Relaxed structures: Fm-3m Pt(100) on Fd-3m SrPd2(111)

10 cells of Pt(100) on 3 of SrPd2(111), with [01-1] along [10-1]; the film is strained by +3.4% and −0.5% in the plane and −2.5% along its normal. The learned potential PET-MAD placed the film on the substrate, for up to three pairs of terminations. DFT then relaxed up to 6 Å on each side of the interface, with the rest of the substrate held and the rest of the film rigid, and the same atoms of each slab alone.

The interface (Pd36Pt60Sr18), relaxed in r2SCAN+rVV10:
114
Lattice="5.5391 0 0 -2.7696 14.3911 0 0 0 38.4" pbc="T T F"
Sr 0.002 3.2 7.093
Sr 2.772 7.997 7.093
Sr 0.002 12.794 7.093
Pd 1.374 0.793 8.708
Pd 4.165 0.796 8.706
Pd 2.769 3.214 8.705
Pd 1.395 5.593 8.706
Pd 4.143 5.59 8.708
Pd -0.001 8.011 8.705
Pd -1.375 10.39 8.706
Pd 1.374 10.387 8.708
Pd 2.769 12.808 8.705
Sr -0.002 3.199 10.433
Sr 2.768 7.996 10.433
Sr -0.002 12.793 10.433
Pd 2.771 1.6 10.952
Pd 0.002 6.397 10.952
Pd 2.771 11.194 10.952
Sr 5.536 -0.001 11.521
Sr 2.766 4.796 11.521
Sr -0.003 9.593 11.521
Pd 2.77 0 13.205
Pd 1.385 2.398 13.205
Pd 4.154 2.398 13.205
Pd 0 4.797 13.205
Pd -1.385 7.196 13.205
Pd 1.385 7.196 13.205
Pd 2.77 9.594 13.205
Pd -1.385 11.992 13.205
Pd 1.385 11.992 13.205
Sr -0.001 0.022 14.93
Sr -0.001 9.574 14.889
Sr 2.769 4.786 14.954
Pd 2.768 7.981 15.419
Pd 0 12.812 15.387
Pd 0 3.185 15.462
Sr 2.768 11.205 16.032
Sr 2.769 1.608 16.091
Sr -0.001 6.367 16.072
Pd -1.371 8.819 17.613
Pd 1.371 8.82 17.614
Pd -0.003 11.22 17.559
Pd -1.371 13.553 17.632
Pd 1.368 13.552 17.636
Pd -0.002 1.562 17.736
Pd 1.365 3.996 17.734
Pd 4.172 3.995 17.732
Pd 2.768 6.421 17.686
Sr 2.771 10.785 19.45
Sr 2.769 1.611 19.479
Sr 0.001 6.75 19.462
Pd 2.772 13.94 19.843
Pd 2.772 4.836 19.906
Pd 0.003 10.303 20.013
Pt -1.361 12.161 21.696
Pt 1.357 12.162 21.695
Pt 1.369 3.343 21.786
Pt 4.174 3.341 21.787
Pt -1.403 8.872 21.758
Pt 1.407 8.87 21.758
Pt 1.386 0.546 21.876
Pt 4.155 0.545 21.874
Pt 1.409 6.132 21.923
Pt 4.133 6.132 21.923
Pt -0.001 10.563 23.531
Pt 2.769 10.562 23.552
Pt 2.77 13.371 23.731
Pt 0.001 1.944 23.756
Pt 2.772 1.892 23.751
Pt 0.001 4.744 23.803
Pt 2.77 4.705 23.82
Pt 0.001 7.614 23.765
Pt 2.77 7.686 23.761
Pt 0 13.421 23.757
Pt 1.378 0.434 25.648
Pt 4.165 0.434 25.649
Pt -1.38 9.149 25.592
Pt 1.379 9.149 25.592
Pt -1.383 11.932 25.609
Pt 1.383 11.933 25.609
Pt 1.384 3.314 25.681
Pt 4.155 3.314 25.681
Pt 1.392 6.234 25.668
Pt 4.148 6.234 25.668
Pt 0 1.894 27.544
Pt 2.769 1.894 27.544
Pt 0 4.772 27.544
Pt 2.769 4.772 27.544
Pt 0 7.651 27.544
Pt 2.769 7.651 27.544
Pt 0 10.529 27.544
Pt 2.769 10.529 27.544
Pt 0 13.407 27.544
Pt 2.769 13.407 27.544
Pt 1.386 0.456 29.456
Pt 4.156 0.456 29.456
Pt 1.386 3.334 29.456
Pt 4.156 3.334 29.456
Pt 1.386 6.212 29.456
Pt 4.156 6.212 29.456
Pt -1.383 9.09 29.456
Pt 1.386 9.09 29.456
Pt -1.383 11.968 29.456
Pt 1.386 11.968 29.456
Pt 0.003 1.897 31.321
Pt 2.772 1.897 31.321
Pt 0.003 4.775 31.321
Pt 2.772 4.775 31.321
Pt 0.003 7.653 31.321
Pt 2.773 7.653 31.321
Pt 0.003 10.531 31.321
Pt 2.772 10.531 31.321
Pt 0.003 13.41 31.321
Pt 2.772 13.41 31.321

The strained slab of Fm-3m Pt(100) alone (Pt60), relaxed in r2SCAN+rVV10:
60
Lattice="5.5391 0 0 -2.7696 14.3911 0 0 0 23.04" pbc="T T F"
Pt 1.387 0.458 6.798
Pt 4.156 0.459 6.799
Pt 1.387 3.336 6.799
Pt 4.156 3.336 6.799
Pt 1.386 6.215 6.799
Pt 4.156 6.214 6.798
Pt -1.383 9.092 6.798
Pt 1.386 9.092 6.798
Pt -1.383 11.97 6.798
Pt 1.386 11.97 6.798
Pt 0.001 1.897 8.665
Pt 2.771 1.897 8.665
Pt 0.001 4.775 8.665
Pt 2.771 4.775 8.665
Pt 0.001 7.653 8.665
Pt 2.771 7.653 8.665
Pt 0.001 10.531 8.665
Pt 2.771 10.531 8.665
Pt 0.001 13.409 8.664
Pt 2.771 13.409 8.664
Pt 1.385 0.457 10.565
Pt 4.155 0.457 10.565
Pt 1.385 3.335 10.565
Pt 4.155 3.335 10.566
Pt 1.385 6.213 10.565
Pt 4.155 6.213 10.566
Pt -1.384 9.092 10.566
Pt 1.385 9.092 10.566
Pt -1.384 11.97 10.565
Pt 1.385 11.97 10.565
Pt 0 1.895 12.474
Pt 2.77 1.895 12.474
Pt 0 4.774 12.474
Pt 2.77 4.774 12.474
Pt 0 7.652 12.474
Pt 2.77 7.652 12.474
Pt 0 10.53 12.474
Pt 2.77 10.53 12.474
Pt 0 13.408 12.474
Pt 2.77 13.408 12.474
Pt 1.387 0.457 14.386
Pt 4.156 0.457 14.386
Pt 1.387 3.335 14.386
Pt 4.156 3.335 14.386
Pt 1.387 6.213 14.386
Pt 4.156 6.213 14.386
Pt -1.383 9.091 14.386
Pt 1.387 9.091 14.386
Pt -1.383 11.97 14.386
Pt 1.387 11.97 14.386
Pt 0.003 1.898 16.252
Pt 2.773 1.898 16.252
Pt 0.003 4.776 16.252
Pt 2.773 4.776 16.252
Pt 0.003 7.654 16.252
Pt 2.773 7.654 16.252
Pt 0.003 10.533 16.252
Pt 2.773 10.533 16.252
Pt 0.003 13.411 16.252
Pt 2.773 13.411 16.252

The interface (Pd36Pt60Sr18), relaxed in r2SCAN+rVV10:
114
Lattice="5.5391 0 0 -2.7696 14.3911 0 0 0 38.4" pbc="T T F"
Pd 0.001 0.004 6.793
Pd 2.771 4.801 6.793
Pd 0.001 9.598 6.793
Sr -0.002 3.192 7.031
Sr 2.767 7.989 7.031
Sr -0.002 12.786 7.031
Pd 1.393 0.801 8.937
Pd 4.148 0.802 8.937
Pd 2.77 3.19 8.935
Pd 1.378 5.599 8.937
Pd 4.163 5.598 8.937
Pd 0 7.987 8.935
Pd -1.391 10.396 8.937
Pd 1.393 10.395 8.937
Pd 2.77 12.784 8.935
Sr -0.002 3.196 10.539
Sr 2.768 7.994 10.539
Sr -0.002 12.79 10.539
Pd 2.77 1.599 11.156
Pd 0 6.396 11.156
Pd 2.77 11.193 11.156
Sr 2.767 4.794 11.689
Sr -0.003 9.591 11.689
Sr 2.767 14.388 11.689
Pd 2.77 0 13.385
Pd 1.385 2.398 13.385
Pd 4.154 2.398 13.385
Pd 0 4.797 13.385
Pd -1.385 7.196 13.385
Pd 1.385 7.196 13.385
Pd 2.77 9.594 13.385
Pd -1.385 11.992 13.385
Pd 1.385 11.992 13.385
Sr -0.002 0.019 15.091
Sr 2.768 4.783 15.086
Sr -0.002 9.609 15.052
Pd -0.002 3.207 15.611
Pd 2.768 7.982 15.573
Pd -0.002 12.817 15.608
Sr -0.001 6.372 16.246
Sr 2.767 1.603 16.275
Sr 2.767 11.232 16.252
Pd -0.003 1.599 17.836
Pd 2.768 6.399 17.813
Pd -1.379 8.808 17.753
Pd 1.375 8.807 17.755
Pd -0.003 11.192 17.817
Pd 1.385 4.014 17.855
Pd 4.153 4.015 17.857
Pd -1.393 13.594 17.86
Pd 1.389 13.593 17.858
Sr 2.768 1.62 19.79
Sr -0.008 6.811 19.767
Sr 2.763 10.779 19.776
Pt 1.36 0.137 22.124
Pt 4.155 0.137 22.127
Pt 1.363 3.103 22.13
Pt 4.157 3.103 22.131
Pt -1.395 8.811 22.06
Pt 1.373 8.812 22.06
Pt 1.396 5.906 22.208
Pt 4.12 5.907 22.207
Pt -1.373 11.727 22.207
Pt 1.351 11.727 22.206
Pt -0.011 1.619 24.002
Pt 2.758 1.619 23.99
Pt -0.012 7.385 24.025
Pt 2.758 7.413 24.024
Pt -0.011 10.219 24.021
Pt 2.758 10.246 24.02
Pt -0.012 4.502 24.087
Pt 2.758 4.46 24.088
Pt 2.758 13.131 24.085
Pt -0.012 13.173 24.087
Pt -1.397 8.817 25.942
Pt 1.373 8.817 25.942
Pt 1.37 0.198 25.954
Pt 4.144 0.198 25.953
Pt 1.371 3.041 25.954
Pt 4.145 3.042 25.954
Pt 1.377 5.949 25.958
Pt 4.138 5.949 25.958
Pt -1.392 11.683 25.956
Pt 1.369 11.683 25.956
Pt -0.012 1.62 27.854
Pt 2.758 1.62 27.854
Pt -0.012 4.498 27.854
Pt 2.758 4.498 27.854
Pt -0.012 7.377 27.854
Pt 2.758 7.377 27.854
Pt -0.012 10.255 27.854
Pt 2.758 10.255 27.854
Pt -0.012 13.133 27.854
Pt 2.758 13.133 27.854
Pt 1.375 0.181 29.766
Pt 4.144 0.181 29.766
Pt 1.375 3.06 29.766
Pt 4.144 3.06 29.766
Pt 1.375 5.938 29.766
Pt 4.144 5.938 29.766
Pt -1.395 8.816 29.766
Pt 1.374 8.816 29.766
Pt -1.395 11.694 29.766
Pt 1.375 11.694 29.766
Pt -0.009 1.623 31.632
Pt 2.761 1.623 31.632
Pt -0.009 4.501 31.632
Pt 2.761 4.501 31.632
Pt -0.009 7.379 31.632
Pt 2.761 7.379 31.632
Pt -0.009 10.257 31.632
Pt 2.761 10.257 31.632
Pt -0.009 13.136 31.632
Pt 2.761 13.136 31.632
